Relaxed structures from a DFT study of Si at the coincidence interface of Ru(0001) with bcc Ta(110)

They can include metastable forms and reference structures, such as a clean host or a free molecule. Learned potentials proposed many of the starting structures, and made any amorphous part.

A periodic cell (Ru83SiTa40), relaxed in r2SCAN with the first 22 atoms held:
124
Lattice="-4.0563 7.0257 0 -6.7605 -7.0257 0 -0.5443 -0.341 24.4468" pbc="T T T"
Ta -5.84 -5.061 20.402
Ta -8.843 -3.606 20.443
Ta -6.482 -2.196 20.449
Ta -9.472 -0.865 20.43
Ta -4.063 -0.865 20.43
Ta -7.08 0.648 20.432
Ta -1.671 0.648 20.432
Ta -4.488 1.965 20.402
Ta -7.491 3.42 20.443
Ta -5.131 4.83 20.449
Ru -6.695 -4.581 22.696
Ru -5.197 -2.349 22.712
Ru -7.977 -2.241 22.729
Ru -2.569 -2.241 22.729
Ru -9.255 0.135 22.736
Ru -3.846 0.135 22.736
Ru -7.994 2.344 22.735
Ru -2.585 2.344 22.735
Ru -5.344 2.445 22.696
Ru -3.846 4.677 22.712
Ru -6.494 -0.021 22.759
Ru -1.085 -0.021 22.759
Ru -6.046 -5.843 0.43
Ru -7.43 -3.504 0.425
Ru -4.716 -3.525 0.417
Ru -8.763 -1.157 0.421
Ru -6.045 -1.19 0.426
Ru -3.356 -1.156 0.419
Ru -7.377 1.161 0.443
Ru -4.694 1.182 0.437
Ru -1.969 1.161 0.444
Ru -6.078 3.524 0.421
Ru -3.365 3.5 0.412
Ru -4.693 5.835 0.425
Ru -6.062 -4.286 2.535
Ru -7.41 -1.954 2.527
Ru -4.697 -1.959 2.536
Ru -2.002 -1.952 2.524
Ru -8.757 0.389 2.53
Ru -6.045 0.383 2.538
Ru -3.347 0.39 2.536
Ru -0.636 0.381 2.534
Ru -7.409 2.728 2.539
Ru -4.711 2.738 2.537
Ru -2.004 2.728 2.539
Ru -3.344 5.068 2.525
Ru -6.06 -5.857 4.672
Ru -7.413 -3.517 4.682
Ru -4.707 -3.515 4.682
Ru -8.762 -1.174 4.682
Ru -6.058 -1.176 4.671
Ru -3.353 -1.181 4.669
Ru -7.419 1.17 4.667
Ru -4.707 1.17 4.693
Ru -2.001 1.166 4.671
Ru -6.062 3.512 4.677
Ru -3.354 3.513 4.672
Ru -4.703 5.852 4.68
Ru -6.06 -4.299 6.821
Ru -7.399 -1.956 6.814
Ru -4.704 -1.954 6.819
Ru -1.994 -1.965 6.811
Ru -8.767 0.384 6.824
Ru -6.064 0.403 6.794
Ru -3.37 0.383 6.801
Ru -0.665 0.395 6.817
Ru -7.421 2.729 6.824
Ru -4.708 2.713 6.81
Ru -2.009 2.733 6.824
Ru -3.353 5.075 6.814
Ru -6.089 -5.873 8.925
Ru -7.408 -3.527 8.921
Ru -4.723 -3.497 8.93
Ru -8.745 -1.201 8.907
Ru -3.321 -1.228 8.919
Ru -6.031 -1.14 8.934
Si -4.746 1.147 8.921
Ru -7.45 1.184 8.946
Ru -2.058 1.194 8.929
Ru -6.074 3.488 8.932
Ru -3.357 3.532 8.929
Ru -4.71 5.858 8.925
Ru -7.304 -2.043 11.043
Ru -6.045 -4.371 11.071
Ru -4.678 -1.895 11.082
Ru -8.849 0.326 11.051
Ru -3.463 0.34 11.057
Ru -0.762 0.455 11.068
Ru -4.687 2.616 11.065
Ru -7.469 2.776 11.088
Ru -2.045 2.785 11.08
Ru -5.95 4.981 11.058
Ru -3.325 5.139 11.055
Ru -6.213 0.437 11.158
Ta -7.388 -4.289 13.349
Ta -6.031 2.733 13.347
Ta -3.625 4.067 13.34
Ta -4.977 -2.951 13.363
Ta -8.005 -1.433 13.354
Ta -2.606 -1.445 13.365
Ta -10.831 -0.139 13.371
Ta -5.405 -0.129 13.407
Ta -8.41 1.34 13.363
Ta -2.977 1.326 13.356
Ta -5.906 -4.991 15.722
Ta -8.868 -3.611 15.715
Ta -6.459 -2.193 15.731
Ta -9.422 -0.791 15.718
Ta -4.006 -0.793 15.732
Ta -6.969 0.606 15.747
Ta -1.555 0.599 15.74
Ta -4.549 2.03 15.721
Ta -7.511 3.412 15.725
Ta -5.101 4.827 15.728
Ta -7.381 -4.318 18.046
Ta -6.028 2.708 18.049
Ta -4.975 -2.9 18.068
Ta -7.936 -1.516 18.067
Ta -2.524 -1.519 18.069
Ta -10.926 -0.091 18.062
Ta -5.518 -0.09 18.068
Ta -8.476 1.312 18.071
Ta -3.067 1.31 18.071
Ta -3.621 4.128 18.066

A periodic cell (Ru84SiTa40), relaxed in r2SCAN with the first 22 atoms held:
125
Lattice="-4.0563 7.0257 0 -6.7605 -7.0257 0 -0.5443 -0.341 24.4468" pbc="T T T"
Ta -5.84 -5.061 20.402
Ta -8.843 -3.606 20.443
Ta -6.482 -2.196 20.449
Ta -9.472 -0.865 20.43
Ta -4.063 -0.865 20.43
Ta -7.08 0.648 20.432
Ta -1.671 0.648 20.432
Ta -4.488 1.965 20.402
Ta -7.491 3.42 20.443
Ta -5.131 4.83 20.449
Ru -6.695 -4.581 22.696
Ru -5.197 -2.349 22.712
Ru -7.977 -2.241 22.729
Ru -2.569 -2.241 22.729
Ru -9.255 0.135 22.736
Ru -3.846 0.135 22.736
Ru -7.994 2.344 22.735
Ru -2.585 2.344 22.735
Ru -5.344 2.445 22.696
Ru -3.846 4.677 22.712
Ru -6.494 -0.021 22.759
Ru -1.085 -0.021 22.759
Ru -6.053 -5.839 0.413
Ru -7.438 -3.499 0.409
Ru -4.726 -3.523 0.4
Ru -8.772 -1.152 0.408
Ru -6.053 -1.189 0.416
Ru -3.364 -1.153 0.406
Ru -7.386 1.163 0.427
Ru -4.703 1.187 0.415
Ru -1.975 1.165 0.432
Ru -6.086 3.526 0.407
Ru -3.373 3.504 0.403
Ru -4.699 5.839 0.415
Ru -6.079 -4.282 2.509
Ru -4.712 -1.954 2.503
Ru -7.427 -1.947 2.508
Ru -2.015 -1.945 2.502
Ru -8.769 0.395 2.519
Ru -6.06 0.384 2.515
Ru -3.36 0.393 2.509
Ru -0.651 0.386 2.52
Ru -7.427 2.734 2.511
Ru -4.725 2.746 2.506
Ru -2.017 2.734 2.508
Ru -3.359 5.072 2.508
Ru -6.078 -5.842 4.642
Ru -7.435 -3.502 4.648
Ru -4.738 -3.504 4.638
Ru -6.085 -1.182 4.644
Ru -7.433 1.175 4.637
Ru -4.721 1.177 4.632
Ru -2.03 1.175 4.638
Ru -6.077 3.523 4.637
Ru -3.379 3.518 4.642
Ru -8.787 -1.168 4.651
Ru -3.382 -1.167 4.65
Ru -4.725 5.858 4.654
Ru -6.062 0.368 6.716
Ru -0.693 0.404 6.742
Ru -7.446 2.783 6.744
Ru -6.091 -4.271 6.793
Ru -4.755 -1.956 6.795
Ru -2.028 -1.951 6.772
Ru -7.449 -1.947 6.809
Ru -8.806 0.381 6.778
Ru -3.389 0.401 6.777
Ru -4.736 2.725 6.763
Ru -2.021 2.741 6.77
Ru -3.374 5.082 6.795
Ru -7.352 1.219 8.708
Ru -6.172 -5.84 8.846
Ru -3.399 -1.17 8.848
Ru -3.393 3.465 8.85
Ru -4.762 5.915 8.836
Ru -7.445 -3.518 8.936
Ru -4.742 -3.513 8.907
Ru -6.122 -1.157 8.934
Ru -4.79 1.154 8.902
Ru -2.048 1.184 8.89
Ru -6.085 3.496 8.862
Ru -8.794 -1.131 8.997
Si -8.628 1.126 10.558
Ru -3.66 4.893 10.849
Ru -2.031 -1.931 10.879
Ru -4.745 -1.847 11.028
Ru -3.468 0.345 11.004
Ru -6.138 -4.328 11.149
Ru -7.264 -2.12 11.105
Ru -6.307 0.45 11.095
Ru -4.746 2.627 11.126
Ru -2.076 2.754 11.054
Ru -0.853 0.411 11.187
Ru -7.4 2.996 11.288
Ru -9.002 -0.606 11.897
Ta -2.57 -1.452 13.311
Ta -3.485 4.127 13.343
Ta -7.377 -4.317 13.417
Ta -4.976 -2.921 13.392
Ta -5.363 -0.098 13.363
Ta -2.996 1.35 13.358
Ta -8.37 1.384 13.385
Ta -5.951 2.739 13.436
Ta -10.878 -0.093 13.572
Ta -7.746 -1.501 13.776
Ta -3.962 -0.794 15.721
Ta -4.524 2.022 15.748
Ta -7.492 3.413 15.741
Ta -5.078 4.822 15.711
Ta -5.865 -5.017 15.778
Ta -8.86 -3.604 15.756
Ta -6.937 0.615 15.78
Ta -1.565 0.61 15.79
Ta -6.356 -2.232 15.877
Ta -9.408 -0.784 15.879
Ta -7.374 -4.327 18.084
Ta -4.94 -2.909 18.107
Ta -7.919 -1.518 18.132
Ta -2.513 -1.516 18.068
Ta -10.926 -0.097 18.106
Ta -5.495 -0.089 18.086
Ta -8.462 1.307 18.105
Ta -3.059 1.313 18.081
Ta -6.017 2.705 18.051
Ta -3.614 4.126 18.085

A slab (Ru83SiTa40), relaxed in r2SCAN with the first 22 atoms held:
124
Lattice="-4.0563 7.0257 0 -6.7605 -7.0257 0 0 0 34.99" pbc="T T F"
Ta -5.84 -5.061 13.443
Ta -4.488 1.965 13.443
Ta -6.482 -2.196 13.49
Ta -9.472 -0.865 13.47
Ta -4.063 -0.865 13.47
Ta -7.08 0.648 13.472
Ta -1.671 0.648 13.472
Ta -7.491 3.42 13.483
Ta -2.083 3.42 13.483
Ta -5.131 4.83 13.49
Ru -6.695 -4.581 15.737
Ru -5.344 2.445 15.737
Ru -5.197 -2.349 15.753
Ru -7.977 -2.241 15.77
Ru -2.569 -2.241 15.77
Ru -6.494 -0.021 15.8
Ru -1.085 -0.021 15.8
Ru -9.255 0.135 15.776
Ru -3.846 0.135 15.776
Ru -7.994 2.344 15.776
Ru -2.585 2.344 15.776
Ru -3.846 4.677 15.753
Ta -7.411 -4.318 6.499
Ta -4.972 -2.914 6.499
Ta -7.948 -1.504 6.503
Ta -2.54 -1.504 6.504
Ta -5.511 -0.103 6.498
Ta -0.102 -0.103 6.498
Ta -8.49 1.304 6.502
Ta -3.081 1.304 6.502
Ta -6.059 2.708 6.499
Ta -3.621 4.112 6.499
Ta -5.919 -5.018 8.765
Ta -3.484 -3.614 8.759
Ta -6.462 -2.211 8.764
Ta -9.439 -0.806 8.764
Ta -4.032 -0.806 8.764
Ta -7.001 0.597 8.765
Ta -1.593 0.597 8.765
Ta -4.566 2.008 8.765
Ta -2.132 3.412 8.759
Ta -5.109 4.815 8.764
Ta -7.391 -4.325 11.09
Ta -4.984 -2.901 11.106
Ta -7.942 -1.518 11.108
Ta -2.534 -1.518 11.108
Ta -5.527 -0.097 11.109
Ta -0.119 -0.097 11.108
Ta -8.488 1.306 11.11
Ta -3.079 1.305 11.111
Ta -6.04 2.701 11.089
Ta -3.631 4.125 11.107
Ru -6.586 -6.181 17.915
Ru -5.257 -3.866 17.905
Ru -7.969 -3.842 17.912
Ru -9.304 -1.496 17.906
Ru -6.585 -1.53 17.916
Ru -3.894 -1.495 17.912
Ru -7.917 0.822 17.933
Ru -5.234 0.844 17.917
Ru -2.509 0.821 17.934
Ru -6.618 3.184 17.913
Ru -3.904 3.161 17.9
Ru -5.232 5.494 17.911
Ru -6.602 -4.625 20.026
Ru -7.949 -2.29 20.014
Ru -5.237 -2.297 20.015
Ru -2.54 -2.29 20.015
Ru -6.585 0.045 20.025
Ru -1.176 0.045 20.023
Ru -9.294 0.053 20.019
Ru -3.886 0.053 20.019
Ru -7.949 2.392 20.022
Ru -5.25 2.401 20.019
Ru -2.539 2.392 20.016
Ru -3.885 4.73 20.028
Ru -6.592 -6.193 22.165
Ru -7.946 -3.852 22.172
Ru -5.242 -3.851 22.165
Ru -9.299 -1.511 22.156
Ru -6.59 -1.51 22.155
Ru -3.891 -1.508 22.157
Ru -7.944 0.833 22.157
Ru -5.241 0.83 22.156
Ru -2.537 0.83 22.153
Ru -6.594 3.173 22.171
Ru -3.89 3.174 22.158
Ru -5.239 5.515 22.153
Ru -6.598 -4.635 24.313
Ru -7.94 -2.291 24.297
Ru -5.241 -2.285 24.305
Ru -2.541 -2.293 24.296
Ru -6.596 0.047 24.311
Ru -9.297 0.056 24.295
Ru -3.886 0.05 24.313
Ru -1.187 0.059 24.293
Ru -7.941 2.394 24.308
Ru -5.247 2.391 24.297
Ru -2.533 2.388 24.292
Ru -3.889 4.735 24.31
Ru -6.593 -6.193 26.438
Ru -7.945 -3.851 26.44
Ru -5.241 -3.853 26.438
Ru -9.299 -1.512 26.401
Ru -7.949 0.831 26.447
Ru -5.241 0.839 26.443
Ru -2.536 0.833 26.45
Ru -6.596 3.175 26.443
Ru -3.886 3.175 26.399
Ru -5.239 5.517 26.4
Ru -6.593 -1.512 26.453
Ru -3.887 -1.516 26.452
Ru -6.591 -4.631 28.494
Ru -7.946 -2.291 28.494
Ru -5.246 -2.295 28.487
Ru -2.524 -2.276 28.493
Ru -3.897 0.048 28.487
Ru -9.289 0.062 28.492
Ru -6.577 0.088 28.486
Ru -1.213 0.086 28.494
Ru -7.962 2.361 28.49
Ru -5.243 2.385 28.493
Ru -2.511 2.356 28.495
Si -3.889 4.734 28.458

A slab (Ru84SiTa40), relaxed in r2SCAN with the first 22 atoms held:
125
Lattice="-4.0563 7.0257 0 -6.7605 -7.0257 0 0 0 34.99" pbc="T T F"
Ta -5.84 -5.061 13.443
Ta -4.488 1.965 13.443
Ta -6.482 -2.196 13.49
Ta -9.472 -0.865 13.47
Ta -4.063 -0.865 13.47
Ta -7.08 0.648 13.472
Ta -1.671 0.648 13.472
Ta -7.491 3.42 13.483
Ta -2.083 3.42 13.483
Ta -5.131 4.83 13.49
Ru -6.695 -4.581 15.737
Ru -5.344 2.445 15.737
Ru -5.197 -2.349 15.753
Ru -7.977 -2.241 15.77
Ru -2.569 -2.241 15.77
Ru -6.494 -0.021 15.8
Ru -1.085 -0.021 15.8
Ru -9.255 0.135 15.776
Ru -3.846 0.135 15.776
Ru -7.994 2.344 15.776
Ru -2.585 2.344 15.776
Ru -3.846 4.677 15.753
Si -5.113 4.814 4.902
Ta -6.051 2.718 6.398
Ta -4.168 6.907 6.397
Ta -7.384 -4.303 6.476
Ta -5.001 -2.965 6.492
Ta -7.922 -1.456 6.5
Ta -2.736 -1.416 6.52
Ta -5.537 -0.119 6.476
Ta -8.49 1.302 6.454
Ta -3.082 1.305 6.489
Ta -3.425 4.025 6.512
Ta -5.91 -5.028 8.748
Ta -3.485 -3.615 8.742
Ta -9.438 -0.805 8.749
Ta -7.009 0.607 8.748
Ta -6.462 -2.211 8.785
Ta -4.064 -0.786 8.822
Ta -1.585 0.594 8.754
Ta -4.574 2.013 8.754
Ta -2.098 3.392 8.816
Ta -5.109 4.816 8.762
Ta -7.375 -4.338 11.096
Ta -4.977 -2.895 11.11
Ta -7.947 -1.527 11.111
Ta -2.527 -1.523 11.113
Ta -5.542 -0.086 11.114
Ta -0.12 -0.108 11.101
Ta -8.487 1.305 11.102
Ta -3.079 1.305 11.107
Ta -6.039 2.71 11.083
Ta -3.638 4.128 11.111
Ru -6.587 -6.182 17.916
Ru -5.257 -3.866 17.905
Ru -7.969 -3.842 17.913
Ru -9.304 -1.496 17.91
Ru -6.586 -1.531 17.916
Ru -3.895 -1.496 17.911
Ru -7.917 0.821 17.933
Ru -5.235 0.844 17.916
Ru -2.509 0.821 17.933
Ru -6.617 3.184 17.913
Ru -3.905 3.16 17.904
Ru -5.234 5.495 17.916
Ru -6.601 -4.624 20.022
Ru -7.949 -2.289 20.017
Ru -5.237 -2.296 20.016
Ru -2.541 -2.29 20.018
Ru -6.585 0.044 20.026
Ru -1.177 0.044 20.026
Ru -9.294 0.053 20.022
Ru -3.886 0.053 20.022
Ru -7.949 2.392 20.02
Ru -5.249 2.401 20.021
Ru -2.541 2.392 20.02
Ru -3.885 4.73 20.016
Ru -6.592 -6.193 22.157
Ru -7.946 -3.853 22.162
Ru -5.242 -3.852 22.162
Ru -9.299 -1.509 22.158
Ru -6.592 -1.512 22.156
Ru -3.89 -1.509 22.159
Ru -7.945 0.831 22.158
Ru -5.24 0.833 22.156
Ru -2.536 0.831 22.158
Ru -6.594 3.172 22.162
Ru -3.89 3.174 22.162
Ru -5.24 5.514 22.156
Ru -6.594 -4.632 24.306
Ru -7.945 -2.29 24.304
Ru -5.241 -2.289 24.304
Ru -2.537 -2.29 24.304
Ru -9.296 0.052 24.305
Ru -6.593 0.052 24.305
Ru -3.888 0.052 24.304
Ru -1.185 0.052 24.305
Ru -7.945 2.394 24.305
Ru -5.242 2.394 24.306
Ru -2.537 2.394 24.305
Ru -3.889 4.736 24.304
Ru -6.594 -6.193 26.437
Ru -7.946 -3.852 26.439
Ru -5.241 -3.852 26.438
Ru -9.297 -1.509 26.44
Ru -6.593 -1.51 26.44
Ru -3.889 -1.509 26.44
Ru -7.946 0.832 26.44
Ru -5.242 0.833 26.437
Ru -2.537 0.832 26.44
Ru -6.594 3.174 26.439
Ru -3.889 3.174 26.438
Ru -5.241 5.516 26.44
Ru -6.594 -4.632 28.482
Ru -7.946 -2.29 28.483
Ru -5.242 -2.29 28.483
Ru -2.537 -2.29 28.483
Ru -9.3 0.051 28.483
Ru -6.595 0.05 28.483
Ru -3.891 0.051 28.483
Ru -1.186 0.05 28.483
Ru -7.946 2.393 28.483
Ru -5.242 2.394 28.482
Ru -2.538 2.393 28.483
Ru -3.89 4.736 28.483
